Relaxed structures from a DFT study of these cases:
- an O vacancy near the interface of amorphous HfO2 on amorphous InGaZn4O7
- an O vacancy with added F near the interface of amorphous HfO2 on amorphous InGaZn4O7

They can include metastable forms and reference structures, such as a clean host or a free molecule. Learned potentials proposed many of the starting structures, and made any amorphous part.

A periodic cell (FGa11Hf40In11O156Zn44, charge +1), relaxed in r2SCAN:
263
Lattice="11 0 0 0 11 0 0 0 26.5684" pbc="T T T"
O 4.381 8.607 0.149
O 10.959 7.102 0.542
O 2.955 6.458 0.661
In 1.47 2.484 0.86
O 6.772 8.95 0.904
O 9.716 9.477 0.869
Zn 7.327 7.082 1.085
Zn 0.163 10.758 1.051
O 6.166 5.524 1.321
Zn 5.887 1.766 1.425
Zn 2.846 8.342 1.444
O 1.291 4.451 1.484
O 1.845 9.931 1.546
O 5.157 10.951 1.54
In 7.987 10.49 1.575
O 10.852 1.538 2.037
Zn 4.412 5.982 1.971
Zn 3.319 0.023 2.183
Zn 10.177 7.911 2.161
O 7.776 1.4 2.341
O 2.615 1.823 2.494
Zn 5.532 9.109 2.483
O 5.376 3.206 2.587
O 8.889 4.064 2.642
Zn 6.912 4.311 2.672
O 8.431 7.218 2.748
Ga 9.29 2.301 2.788
O 4.233 7.774 2.88
Zn 1.463 5.134 3.235
O 3.438 5.391 3.626
O 0.11 6.479 3.65
O 7.044 9.914 3.58
Zn 0.974 1.781 3.724
In 3.724 3.176 3.754
O 10.238 9.14 3.919
O 3.983 10.55 4.044
In 9.045 5.649 4.05
Zn 5.793 0.197 4.378
Zn 8.202 8.614 4.382
O 9.938 1.809 4.538
O 1.708 3.472 4.468
O 7.096 4.815 4.607
Ga 3.615 7.033 4.586
O 2.178 8.325 4.606
Ga 0.388 7.928 4.766
Zn 10.116 10.874 4.801
O 5.029 2.014 5.038
O 1.253 0.267 5.128
Ga 2.724 10.007 5.192
Zn 6.38 3.297 5.455
O 8.236 7.135 5.611
O 5.024 7.349 5.73
O 10.039 4.885 5.794
Zn 1.051 4.642 5.937
Zn 6.491 6.087 6.034
Zn 9.558 3.005 6.111
O 8.953 10.289 6.243
O 2.352 6.06 6.293
O 6.024 10.807 6.396
O 0.065 7.884 6.58
Ga 1.17 1.36 6.652
Zn 5.369 8.956 6.737
Zn 4.679 1.262 6.772
O 7.768 2.357 6.752
O 5.333 4.473 6.856
O 3.269 9.467 6.918
Ga 7.714 0.429 6.966
O 0.443 2.997 6.991
In 9.444 6.466 7.183
O 2.846 1.129 7.408
Zn 3.699 5.28 7.47
Zn 1.986 7.648 7.548
Zn 10.315 9.478 7.514
O 0.067 0.331 7.731
O 7.617 5.498 7.959
In 6.574 3.629 8.385
O 6.357 8.346 8.355
O 5.224 1.993 8.511
Ga 2.638 10.469 8.473
O 10.652 5.605 8.682
O 7.706 0.211 8.788
Zn 0.619 3.959 8.791
O 1.357 9.128 8.809
O 2.591 4.162 8.893
O 3.47 6.933 8.859
O 9.456 8.149 8.948
Zn 3.306 2.366 9.187
Ga 0.211 1.006 9.433
Zn 4.629 8.381 9.463
Zn 5.76 0.503 9.596
In 6.682 6.467 9.553
O 4.17 10.265 9.602
O 2.011 0.782 9.842
O 10.665 2.665 9.883
In 7.708 9.316 9.869
O 5.321 4.902 10
Ga 10.045 6.571 10.089
Zn 8.223 1.363 10.448
O 7.349 3.13 10.378
In 3.272 5.524 10.444
O 10.105 10.956 10.435
In 0.133 9.147 10.542
O 8.396 6.163 10.863
O 6.065 8.015 10.856
O 4.023 2.168 11.043
O 6.884 0 11.127
O 0.443 7.154 11.138
Zn 5.556 3.386 11.355
In 3.364 0.066 11.54
Zn 8.363 4.333 11.549
O 8.961 8.904 11.544
F 10.389 4.541 11.696
Zn 10.73 2.525 11.812
O 1.652 9.821 11.953
O 2.203 4.677 12.072
O 3.758 6.896 12.086
Zn 2.181 7.999 12.218
O 9.028 1.635 12.315
Zn 9.312 10.672 12.304
Zn 2.703 2.751 12.389
Zn 8.318 7.423 12.592
Ga 5.194 7.987 12.589
O 4.708 9.768 12.575
O 1.026 1.836 12.984
Zn 0.518 5.628 12.998
Zn 6.352 10.84 12.988
O 5.121 4.068 13.143
O 6.572 7.062 13.423
O 3.722 0.967 13.467
O 8.186 4.161 13.475
Zn 3.456 5.169 13.609
O 6.528 1.684 13.794
O 9.64 6.673 13.822
O 1.435 7.214 13.78
Zn 1.048 10.929 13.766
Ga 8.255 2.348 13.904
O 10.232 10.015 13.872
Zn 6.477 5.113 13.963
O 7.195 9.63 14.268
O 2.935 3.251 14.365
Zn 10.769 8.175 14.364
O 10.925 4.314 14.543
Zn 4.082 10.303 14.624
Hf 4.789 2.284 14.685
O 4.536 8.251 14.709
O 2.189 9.773 14.911
Hf 1.125 2.761 14.998
O 9.335 1.553 15.167
Hf 9.291 5.286 15.322
O 3.108 5.795 15.434
Hf 8.767 10.348 15.386
Hf 2.602 7.755 15.455
Hf 6.525 7.872 15.539
O 0.989 0.921 15.631
O 7.28 5.915 15.587
O 4.769 0.734 16.022
O 5.097 3.817 16.022
O 8.499 8.351 16.085
O 8.203 3.755 16.155
O 0.668 7.937 16.167
O 7.551 0.488 16.533
O 10.28 10.002 16.623
O 1.83 3.376 16.801
Hf 1.332 10.325 16.898
O 5.393 6.612 16.998
O 5.897 9.142 17.008
Hf 3.389 4.689 17.134
O 9.823 6.033 17.09
Hf 8.748 2.093 17.218
O 2.926 8.832 17.202
Hf 6.612 4.733 17.358
Hf 10.134 8.031 17.487
Hf 5.858 0.111 17.667
O 10.244 3.535 18.041
O 1.972 0.748 18.101
Hf 4.495 7.962 18.197
O 10.174 1.044 18.285
O 7.256 2.899 18.304
O 2.985 6.285 18.316
Hf 0.91 2.342 18.517
O 4.899 4.304 18.49
O 7.694 5.828 18.707
O 0.369 9.396 18.653
O 8.76 8.69 18.906
O 7.507 0.327 18.995
O 4.753 9.915 18.973
O 5.106 1.525 19.207
O 2.318 3.845 19.205
Hf 9.568 5.133 19.177
O 0.245 6.822 19.265
Hf 9.362 10.628 19.568
O 5.638 7.438 19.835
Hf 4.191 3.265 20.084
Hf 1.823 5.699 20.091
Hf 7.208 2.013 20.314
Hf 7.665 7.724 20.302
O 8.65 3.651 20.37
Hf 1.086 8.823 20.404
O 0.626 2.028 20.514
Hf 4.362 0.004 20.561
O 2.735 7.588 20.636
O 2.398 10.353 20.569
O 10.94 4.689 20.737
O 8.98 1.139 20.846
O 8.965 6.416 20.931
O 5.898 3.441 21.105
O 10.874 10.375 21.056
O 3.336 1.707 21.177
O 3.567 5.019 21.19
O 8.35 9.532 21.278
O 6.167 0.538 21.431
Hf 10.003 2.76 21.575
Hf 4.686 7.388 21.675
Hf 1.582 0.759 21.844
O 4.699 9.461 21.888
O 10.948 7.992 22.049
O 6.702 8.004 22.165
O 1.397 5.94 22.31
Hf 10.202 5.909 22.473
O 5.742 5.896 22.647
O 7.852 2.546 22.668
Hf 6.574 10.056 22.727
Hf 9.88 9.878 22.849
O 10.836 1.165 22.951
O 1.724 3.245 22.955
Hf 6.537 4.076 22.977
O 1.625 9.723 22.989
Hf 2.943 4.677 23.137
O 10.294 3.953 23.209
O 8.265 5.49 23.436
O 3.563 7.283 23.364
Hf 1.533 7.711 23.455
O 4.616 3.486 23.634
O 8.275 10.892 23.563
O 2.372 0.992 23.781
O 8.831 8.268 23.777
Hf 7.099 7.081 24.092
O 5.715 0.589 24.23
Hf 0.526 2.475 24.499
O 10.954 6.721 24.464
O 6.035 8.888 24.511
Hf 7.748 1.511 24.662
O 10.775 9.675 24.735
Hf 4.055 1.885 24.856
Zn 9.127 4.15 24.902
O 2.453 5.671 24.86
O 7.176 3.579 24.975
Hf 1.835 10.43 24.988
O 9.535 2.093 25.114
O 5.595 6.114 25.261
O 2.144 8.415 25.279
Hf 3.904 7.157 25.473
O 2.384 2.908 25.596
Hf 9.85 8.089 25.633
O 10.969 4.107 25.743
O 3.652 0.024 25.775
O 8.189 6.989 25.902
O 0.813 0.867 26.058
Hf 5.543 10.176 26.067
O 7.266 0.391 26.326
Zn 5.896 4.393 26.262
O 5.106 2.593 26.383
Hf 1.096 5.621 26.414

A periodic cell (FGa11Hf40In11O156Zn44, charge +1), relaxed in HSE06:
263
Lattice="11 0 0 0 11 0 0 0 26.5684" pbc="T T T"
O 4.397 8.621 0.096
O 10.963 7.111 0.539
O 2.959 6.475 0.628
In 1.469 2.511 0.85
O 6.786 8.962 0.876
O 9.721 9.489 0.878
Zn 0.163 10.784 1.036
Zn 7.329 7.086 1.068
O 6.159 5.529 1.309
Zn 5.883 1.782 1.41
Zn 2.846 8.375 1.352
O 1.31 4.475 1.469
O 1.853 9.958 1.509
In 7.989 10.502 1.541
O 5.152 10.968 1.498
Zn 4.396 5.989 1.936
O 10.859 1.57 2.02
Zn 3.317 0.056 2.167
Zn 10.184 7.913 2.169
O 7.79 1.405 2.296
Zn 5.545 9.162 2.438
O 2.608 1.852 2.484
O 5.354 3.212 2.583
O 8.87 4.068 2.652
Zn 6.888 4.323 2.675
O 8.437 7.209 2.742
Ga 9.288 2.311 2.765
O 4.244 7.819 2.799
Zn 1.468 5.155 3.228
O 3.441 5.446 3.635
O 7.053 9.928 3.559
Zn 0.971 1.804 3.72
In 3.714 3.193 3.749
O 0.104 6.478 3.674
O 10.255 9.13 3.937
O 3.98 10.542 4.012
In 9.026 5.645 4.051
Zn 8.199 8.595 4.343
Zn 5.779 0.187 4.392
O 9.933 1.808 4.509
O 1.712 3.497 4.454
Ga 3.687 7.135 4.474
O 7.07 4.815 4.603
O 2.194 8.319 4.661
Ga 0.398 7.913 4.794
Zn 10.113 10.875 4.79
O 4.99 2.039 5.047
O 1.269 0.29 5.13
Ga 2.733 10.028 5.192
Zn 6.349 3.312 5.488
O 8.214 7.129 5.606
O 5.022 7.391 5.688
O 9.99 4.867 5.788
Zn 0.996 4.596 5.951
Zn 6.458 6.1 6.008
Zn 9.532 2.982 6.096
O 8.952 10.345 6.244
O 6.033 10.831 6.386
O 2.216 5.978 6.471
O 0.002 7.875 6.587
Ga 1.165 1.344 6.673
Zn 4.654 1.255 6.777
O 7.748 2.368 6.762
Zn 5.349 8.976 6.763
O 5.334 4.507 6.888
O 3.359 9.61 6.897
Ga 7.699 0.452 6.978
O 0.394 2.958 7.002
In 9.411 6.437 7.173
O 2.828 1.181 7.45
Zn 3.665 5.248 7.506
Zn 10.243 9.47 7.5
Zn 1.827 7.479 7.695
O 0.117 0.269 7.754
O 7.624 5.487 8.003
In 6.562 3.639 8.407
O 6.336 8.337 8.375
O 5.237 1.996 8.511
Ga 2.649 10.458 8.469
O 10.659 5.643 8.68
O 7.707 0.195 8.793
Zn 0.603 3.971 8.803
O 1.418 9.075 8.819
O 3.465 6.9 8.92
O 9.426 8.16 8.938
O 2.577 4.136 8.961
Zn 3.303 2.344 9.203
Ga 0.225 0.988 9.436
Zn 4.61 8.365 9.489
Zn 5.753 0.49 9.586
In 6.677 6.461 9.569
O 4.173 10.256 9.617
O 2.01 0.731 9.861
O 10.682 2.642 9.886
In 7.692 9.306 9.878
O 5.334 4.892 10.024
Ga 10.021 6.62 10.073
O 7.351 3.127 10.385
O 10.132 10.931 10.441
Zn 8.204 1.355 10.457
In 3.294 5.493 10.481
In 0.187 9.164 10.528
O 8.399 6.159 10.863
O 6.064 7.995 10.865
O 4.025 2.138 11.054
O 0.426 7.185 11.118
O 6.88 10.988 11.123
Zn 5.556 3.359 11.369
Zn 8.382 4.332 11.544
O 8.94 8.886 11.533
In 3.372 0.043 11.551
F 10.404 4.515 11.716
Zn 10.729 2.497 11.815
O 1.67 9.804 11.966
O 2.219 4.668 12.103
O 3.759 6.89 12.099
Zn 2.163 7.964 12.225
O 9.028 1.61 12.312
Zn 9.315 10.638 12.291
Zn 2.716 2.736 12.407
Zn 8.319 7.412 12.6
Ga 5.192 7.975 12.594
O 4.71 9.751 12.585
O 1.031 1.833 12.995
Zn 0.515 5.595 13.041
Zn 6.344 10.832 12.985
O 5.128 4.054 13.158
O 6.566 7.059 13.437
O 3.737 0.955 13.469
O 8.19 4.146 13.473
Zn 3.466 5.15 13.635
O 6.53 1.675 13.793
O 9.635 6.659 13.843
O 1.424 7.199 13.795
Zn 1.041 10.918 13.777
Ga 8.253 2.335 13.889
O 10.224 10.006 13.873
Zn 6.495 5.104 13.965
O 7.197 9.63 14.274
O 2.944 3.229 14.387
Zn 10.763 8.167 14.375
O 10.92 4.303 14.574
Zn 4.075 10.293 14.639
Hf 4.796 2.274 14.691
O 4.529 8.243 14.729
O 2.184 9.766 14.928
Hf 1.127 2.748 15.002
O 9.315 1.552 15.168
Hf 9.292 5.287 15.354
Hf 8.761 10.35 15.388
O 3.099 5.79 15.45
Hf 2.594 7.748 15.465
Hf 6.523 7.87 15.542
O 0.979 0.916 15.634
O 7.287 5.914 15.598
O 4.777 0.728 16.027
O 5.097 3.811 16.03
O 8.502 8.353 16.086
O 8.2 3.764 16.172
O 0.665 7.939 16.178
O 7.553 0.485 16.543
O 10.279 10.002 16.613
O 1.82 3.369 16.803
Hf 1.327 10.323 16.904
O 5.404 6.61 17.002
O 5.899 9.137 17.01
Hf 3.385 4.671 17.139
O 9.831 6.042 17.124
Hf 8.744 2.093 17.219
O 2.921 8.82 17.212
Hf 6.603 4.73 17.362
Hf 10.125 8.051 17.485
Hf 5.863 0.106 17.672
O 10.24 3.53 18.035
O 1.966 0.752 18.096
Hf 4.502 7.962 18.192
O 10.167 1.049 18.283
O 7.254 2.894 18.306
O 2.995 6.273 18.313
Hf 0.906 2.341 18.515
O 4.894 4.291 18.49
O 7.685 5.821 18.718
O 0.341 9.428 18.652
O 8.755 8.693 18.905
O 7.51 0.324 18.998
O 4.757 9.909 18.968
O 5.105 1.514 19.208
O 2.326 3.839 19.19
Hf 9.545 5.11 19.186
O 0.309 6.893 19.316
Hf 9.369 10.628 19.568
O 5.646 7.446 19.831
Hf 4.189 3.252 20.081
Hf 1.847 5.705 20.081
Hf 7.206 2.002 20.314
Hf 7.671 7.718 20.294
O 8.653 3.642 20.365
Hf 1.076 8.791 20.382
O 0.628 2.023 20.512
O 2.756 7.586 20.63
O 2.402 10.331 20.568
Hf 4.359 10.994 20.555
O 10.945 4.695 20.714
O 8.985 1.137 20.841
O 8.985 6.416 20.909
O 5.898 3.434 21.096
O 10.88 10.359 21.053
O 3.331 1.69 21.167
O 3.565 5.002 21.18
O 8.359 9.528 21.275
O 6.164 0.533 21.422
Hf 10.008 2.747 21.571
Hf 4.696 7.403 21.668
Hf 1.58 0.737 21.831
O 4.716 9.461 21.886
O 10.954 7.994 22.057
O 6.716 8.001 22.15
O 1.402 5.949 22.299
Hf 10.22 5.905 22.45
O 5.742 5.902 22.639
O 7.849 2.547 22.651
Hf 6.594 10.054 22.71
Hf 9.889 9.873 22.846
O 10.843 1.171 22.937
O 1.735 3.264 22.966
Hf 6.541 4.084 22.957
O 1.621 9.73 22.996
Hf 2.953 4.69 23.127
O 10.302 3.959 23.188
O 8.274 5.5 23.408
O 3.563 7.288 23.35
Hf 1.534 7.715 23.454
O 8.286 10.895 23.549
O 4.62 3.497 23.623
O 2.363 1.002 23.77
O 8.838 8.279 23.78
Hf 7.116 7.086 24.081
O 5.729 0.598 24.218
Hf 0.54 2.477 24.488
O 10.961 6.727 24.463
O 6.057 8.896 24.483
Hf 7.755 1.517 24.637
O 10.783 9.674 24.736
Hf 4.055 1.895 24.841
O 2.457 5.686 24.844
O 7.184 3.587 24.946
Zn 9.139 4.149 24.879
Hf 1.84 10.441 24.981
O 9.54 2.108 25.09
O 5.606 6.127 25.245
O 2.151 8.422 25.269
Hf 3.915 7.163 25.442
O 2.396 2.908 25.599
Hf 9.857 8.094 25.631
O 3.664 0.032 25.737
O 10.986 4.109 25.733
O 8.203 6.986 25.89
O 0.82 0.885 26.044
Hf 5.559 10.192 26.033
Zn 5.907 4.402 26.236
O 7.282 0.392 26.297
O 5.118 2.601 26.358
Hf 1.098 5.634 26.394

A periodic cell (FGa11Hf40In11O156Zn44, charge +1), relaxed in HSE06:
263
Lattice="11 0 0 0 11 0 0 0 26.5684" pbc="T T T"
O 4.406 8.622 0.092
O 10.959 7.117 0.548
O 2.961 6.48 0.623
In 1.472 2.522 0.849
O 6.792 8.972 0.881
O 9.721 9.497 0.884
Zn 0.159 10.795 1.039
Zn 7.339 7.098 1.088
O 6.165 5.54 1.308
Zn 2.852 8.385 1.348
Zn 5.889 1.796 1.419
O 1.311 4.485 1.464
O 1.864 9.976 1.475
In 7.991 10.515 1.549
O 5.158 10.98 1.502
Zn 4.402 6.001 1.93
O 10.862 1.585 2.021
Zn 3.319 0.069 2.165
Zn 10.169 7.915 2.18
O 7.803 1.427 2.288
Zn 5.553 9.17 2.443
O 2.613 1.868 2.482
O 5.372 3.229 2.594
O 8.88 4.101 2.686
Zn 6.901 4.354 2.688
Ga 9.294 2.342 2.765
O 8.427 7.225 2.776
O 4.248 7.831 2.792
Zn 1.466 5.17 3.221
O 3.444 5.458 3.623
O 7.05 9.946 3.563
Zn 0.976 1.833 3.722
In 3.716 3.215 3.743
O 0.098 6.481 3.684
O 10.26 9.142 3.935
O 3.968 10.556 4.017
In 9.027 5.676 4.11
Zn 5.767 0.199 4.391
O 1.713 3.524 4.449
Zn 8.197 8.628 4.386
O 9.943 1.847 4.506
Ga 3.692 7.142 4.467
O 7.067 4.852 4.616
O 2.193 8.321 4.632
Zn 10.118 10.908 4.742
Ga 0.397 7.92 4.795
O 4.986 2.061 5.047
O 1.262 0.292 5.114
Ga 2.723 10.024 5.189
Zn 6.337 3.346 5.484
O 8.231 7.164 5.663
O 5.026 7.402 5.681
Zn 0.988 4.629 5.942
O 9.989 4.916 5.859
Zn 6.478 6.132 6.037
Zn 9.528 3.02 6.097
O 8.907 10.398 6.16
O 6.001 10.838 6.384
O 2.228 5.995 6.468
O 0.022 7.904 6.588
Ga 1.162 1.324 6.668
Zn 4.642 1.277 6.772
O 7.737 2.396 6.753
Zn 5.333 8.979 6.77
O 5.347 4.528 6.9
O 3.314 9.553 6.899
Ga 7.669 0.482 6.952
O 0.406 2.948 6.973
In 9.425 6.52 7.288
O 2.825 1.147 7.439
Zn 10.159 9.516 7.419
Zn 3.675 5.267 7.51
O 0.118 0.248 7.747
Zn 1.881 7.54 7.652
O 7.641 5.488 8.039
In 6.564 3.633 8.406
O 6.323 8.323 8.372
O 5.229 1.996 8.511
Ga 2.643 10.434 8.481
Zn 0.644 3.895 8.748
O 10.649 5.561 8.741
O 7.687 0.21 8.762
O 9.414 8.31 8.837
O 3.496 6.877 8.918
O 1.456 9.039 8.87
O 2.595 4.121 8.962
Zn 3.304 2.322 9.207
Ga 0.231 0.928 9.449
Zn 4.618 8.352 9.499
Zn 5.747 0.483 9.588
In 6.687 6.444 9.595
O 4.176 10.242 9.616
In 7.705 9.296 9.825
O 2.021 0.733 9.852
O 10.703 2.605 9.882
O 5.344 4.87 10.051
Zn 8.226 1.304 10.438
O 7.333 3.065 10.38
Ga 10.165 6.115 10.373
In 0 8.995 10.391
O 10.106 10.9 10.434
In 3.3 5.484 10.484
O 8.399 6.073 10.914
O 6.072 7.966 10.875
O 4.02 2.097 11.057
O 6.895 10.944 11.104
O 0.463 7.101 11.153
Zn 5.529 3.315 11.36
O 8.945 8.838 11.51
In 3.324 10.989 11.546
Zn 8.256 4.246 11.598
F 10.41 4.567 11.641
Zn 10.726 2.429 11.795
O 1.585 9.785 11.922
O 2.222 4.635 12.112
O 3.73 6.879 12.103
Zn 2.117 7.97 12.199
O 9.026 1.588 12.316
Zn 9.341 10.593 12.278
Zn 2.719 2.696 12.408
Zn 8.306 7.396 12.607
Ga 5.178 7.944 12.595
O 4.697 9.722 12.574
O 1.026 1.809 12.987
Zn 6.343 10.792 12.96
Zn 0.615 5.536 13.136
O 5.138 4.023 13.157
O 6.553 7.025 13.442
O 3.734 0.925 13.464
O 8.191 4.104 13.504
Zn 3.492 5.119 13.633
Zn 1.04 10.856 13.737
O 6.531 1.634 13.791
O 1.429 7.194 13.806
Ga 8.255 2.287 13.909
O 9.624 6.635 13.853
O 10.206 9.977 13.883
Zn 6.485 5.075 13.997
O 7.193 9.6 14.269
O 2.943 3.196 14.387
Zn 10.758 8.138 14.379
O 10.926 4.273 14.558
Zn 4.074 10.269 14.631
Hf 4.796 2.239 14.689
O 4.532 8.223 14.731
O 2.188 9.732 14.915
Hf 1.127 2.702 14.998
O 9.331 1.532 15.186
Hf 9.29 5.261 15.358
O 3.097 5.763 15.438
Hf 8.755 10.324 15.394
Hf 2.603 7.729 15.469
Hf 6.521 7.852 15.544
O 0.987 0.869 15.609
O 7.292 5.895 15.606
O 4.769 0.706 16.031
O 5.101 3.79 16.021
O 8.498 8.335 16.095
O 8.2 3.741 16.184
O 0.67 7.935 16.187
O 7.539 0.477 16.529
O 10.27 9.987 16.624
O 1.814 3.34 16.794
Hf 1.325 10.297 16.894
O 5.402 6.596 17.001
O 5.899 9.122 17.012
Hf 3.382 4.646 17.131
O 9.839 6.025 17.116
Hf 8.735 2.068 17.237
O 2.927 8.809 17.212
Hf 6.605 4.715 17.371
Hf 10.126 8.033 17.492
Hf 5.861 0.092 17.672
O 10.242 3.515 18.041
O 1.96 0.731 18.085
Hf 4.503 7.947 18.196
O 10.173 1.035 18.286
O 7.254 2.893 18.321
O 2.988 6.255 18.295
Hf 0.907 2.322 18.515
O 4.891 4.278 18.484
O 7.694 5.813 18.716
O 0.343 9.411 18.658
O 8.755 8.686 18.908
O 7.525 0.335 18.983
O 4.764 9.895 18.974
O 5.103 1.502 19.205
O 2.33 3.826 19.18
Hf 9.554 5.1 19.186
O 0.299 6.872 19.307
Hf 9.374 10.617 19.573
O 5.652 7.433 19.833
Hf 4.19 3.24 20.081
Hf 1.849 5.693 20.071
Hf 7.213 2 20.323
Hf 7.675 7.709 20.297
O 8.66 3.638 20.372
Hf 1.084 8.786 20.385
O 0.637 2.012 20.513
O 2.766 7.576 20.608
O 2.407 10.322 20.574
Hf 4.364 10.986 20.557
O 10.954 4.684 20.715
O 8.992 1.132 20.843
O 8.99 6.408 20.912
O 5.898 3.43 21.095
O 10.886 10.353 21.056
O 3.337 1.681 21.171
O 3.558 4.987 21.176
O 8.363 9.524 21.276
O 6.171 0.524 21.418
Hf 10.02 2.742 21.57
Hf 4.7 7.402 21.668
Hf 1.586 0.729 21.84
O 4.722 9.457 21.888
O 10.959 7.991 22.06
O 6.721 7.996 22.153
O 1.405 5.951 22.298
Hf 10.224 5.901 22.45
O 7.844 2.543 22.648
O 5.74 5.899 22.635
Hf 6.603 10.049 22.711
O 10.847 1.167 22.94
Hf 9.898 9.872 22.853
O 1.733 3.258 22.962
Hf 6.54 4.083 22.958
O 1.62 9.729 23.006
Hf 2.949 4.685 23.125
O 10.302 3.956 23.187
O 3.564 7.296 23.348
O 8.276 5.501 23.413
Hf 1.533 7.713 23.463
O 8.291 10.896 23.548
O 4.62 3.496 23.622
O 2.367 0.999 23.778
O 8.842 8.282 23.786
Hf 7.122 7.087 24.088
O 5.734 0.6 24.219
Hf 0.542 2.476 24.491
O 10.96 6.727 24.472
O 6.065 8.899 24.484
Hf 7.757 1.517 24.636
O 10.785 9.678 24.745
Hf 4.06 1.897 24.846
O 2.455 5.692 24.837
O 7.185 3.587 24.945
Zn 9.142 4.15 24.879
Hf 1.845 10.441 24.995
O 9.542 2.111 25.09
O 5.608 6.126 25.242
O 2.151 8.421 25.277
Hf 3.919 7.165 25.44
O 2.4 2.913 25.595
Hf 9.856 8.101 25.642
O 3.672 0.036 25.742
O 10.99 4.112 25.733
O 8.201 6.994 25.899
O 0.821 0.894 26.044
Hf 5.567 10.195 26.036
Zn 5.915 4.406 26.241
O 7.29 0.394 26.296
O 5.12 2.607 26.363
Hf 1.096 5.644 26.39
